Relaxed structures: La0.5Bi0.5ScO3/SrHfO3 on NdScO3(001)

Each layer is strained to the substrate's lattice, and an alloy is one ordered cell. In a superlattice, the layers' middles were held while the interfaces relaxed.

Bulk La0.5Bi0.5ScO3, strained in its (001) plane, started from a⁻a⁻c⁺ tilts (La0.5Bi0.5ScO3), relaxed in r2SCAN:
{"group": "P2_1/m", "cell": {"a": 5.683, "b": 8.134, "c": 5.683, "beta": 90.0}, "sites": [["Bi", "2e", 0.0107, 0.25, 0.5324], ["La", "2e", 0.4936, 0.25, 0.0397], ["O", "2e", 0.0938, 0.75, 0.0333], ["O", "2e", 0.3892, 0.75, 0.5243], ["O", "4f", 0.1984, 0.0618, 0.3024], ["O", "4f", 0.3088, 0.0426, 0.8064], ["Sc", "2a", 0, 0, 0], ["Sc", "2d", 0.5, 0, 0.5]]}

Bulk La0.5Bi0.5ScO3, strained in its (001) plane, started from a⁻a⁻c⁻ tilts (La0.5Bi0.5ScO3), relaxed in r2SCAN:
{"group": "P2/c", "cell": {"a": 5.683, "b": 5.683, "c": 8.127, "beta": 90.89}, "sites": [["Bi", "2f", 0.5, 0.0127, 0.75], ["La", "2e", 0, 0.4961, 0.75], ["O", "2e", 0, 0.0767, 0.75], ["O", "2f", 0.5, 0.4112, 0.75], ["O", "4g", 0.1893, 0.3128, 0.0332], ["O", "4g", 0.3083, 0.1919, 0.4588], ["Sc", "2a", 0, 0, 0], ["Sc", "2b", 0.5, 0.5, 0]]}

A superlattice of the two layers (6 Bi, 13 Hf, 5 La, 72 O, 11 Sc and 13 Sr atoms), relaxed in r2SCAN:
120
Lattice="5.683 0 0 0 5.683 0 0 0 49.2369" pbc="T T T"
O 3.991 1.181 0.385
O 4.518 3.987 0.444
Bi 5.643 2.587 1.992
O 2.254 2.961 2.031
La 2.874 5.473 2.049
O 0.517 0.223 2.051
O 4.546 3.974 3.56
O 3.942 1.11 3.712
Sc 2.864 2.852 4.072
Sc 5.677 5.665 4.072
O 1.767 4.593 4.395
O 1.133 1.72 4.565
La 2.804 0.225 6.1
O 3.474 2.699 6.102
Bi 0.066 3.01 6.093
O 5.15 5.503 6.104
O 1.127 1.718 7.631
O 1.755 4.583 7.787
Sc 0 0 8.134
Sc 2.841 2.841 8.134
O 3.928 1.1 8.481
O 4.556 3.965 8.637
O 0.533 0.189 10.168
Bi 5.622 2.657 10.168
O 2.212 2.98 10.168
La 2.878 5.457 10.168
O 4.556 3.965 11.698
O 3.928 1.1 11.854
Sc 0 0 12.201
Sc 2.841 2.841 12.201
O 1.755 4.583 12.548
O 1.127 1.718 12.704
La 2.805 0.226 14.235
O 3.471 2.703 14.235
Bi 0.061 3.026 14.235
O 5.15 5.494 14.235
O 1.112 1.729 15.775
O 1.742 4.586 15.925
Sc 2.857 2.849 16.269
Sc 5.661 5.673 16.254
O 3.911 1.093 16.601
O 4.527 3.988 16.812
O 0.51 0.241 18.287
Bi 5.676 2.597 18.344
O 2.239 2.963 18.296
La 2.863 5.464 18.298
O 3.931 1.099 19.964
O 4.641 3.887 20.057
Sc 0.02 0.036 20.326
Sc 2.793 2.827 20.341
O 1.725 4.572 20.592
O 1.056 1.775 20.699
Bi 5.593 3.164 22.158
Sr 2.789 0.202 22.359
O 3.383 2.777 22.385
O 5.276 5.468 22.389
O 1.197 1.677 24.062
O 1.696 4.542 24.193
Hf 0.007 0.018 24.445
Hf 2.844 2.859 24.452
O 4.046 1.212 24.745
O 4.484 4.067 24.788
O 0.382 0.114 26.504
Sr 5.652 2.699 26.503
O 2.472 2.899 26.501
Sr 2.886 5.533 26.503
O 4.03 1.189 28.302
O 4.501 4.033 28.284
Hf 0.009 0.008 28.568
Hf 2.842 2.844 28.571
O 1.667 4.509 28.838
O 1.184 1.668 28.86
Sr 2.822 0.151 30.635
O 3.195 2.771 30.636
Sr 0.023 2.995 30.639
O 5.335 5.604 30.635
O 1.172 1.67 32.436
O 1.67 4.511 32.436
Hf 0 0 32.703
Hf 2.841 2.841 32.703
O 4.013 1.172 32.969
O 4.511 4.013 32.969
O 0.347 0.077 34.769
Sr 5.662 2.692 34.769
O 2.494 2.919 34.769
Sr 2.862 5.534 34.769
O 4.013 1.172 36.57
O 4.511 4.013 36.57
Hf 0 0 36.836
Hf 2.841 2.841 36.836
O 1.172 1.67 37.103
O 1.67 4.511 37.103
Sr 2.821 0.149 38.903
O 3.189 2.764 38.903
Sr 0.021 2.991 38.903
O 5.336 5.606 38.903
O 1.171 1.669 40.699
O 1.667 4.511 40.702
Hf 5.682 0 40.975
Hf 2.839 2.842 40.964
O 4.013 1.175 41.237
O 4.506 4.015 41.238
O 0.349 0.083 43.037
Sr 5.656 2.688 43.032
O 2.483 2.915 43.035
Sr 2.859 5.535 43.033
O 4.014 1.182 44.827
O 4.498 4.019 44.813
Hf 5.671 0.002 45.122
Hf 2.838 2.845 45.084
O 1.18 1.663 45.386
O 1.659 4.502 45.373
Sr 2.809 0.159 47.15
O 3.213 2.771 47.174
Sr 0.021 3.016 47.151
O 5.3 5.572 47.16
O 1.137 1.726 48.938
O 1.749 4.572 48.984
Sc 0.026 0.001 49.209
Hf 2.806 2.84 49.194
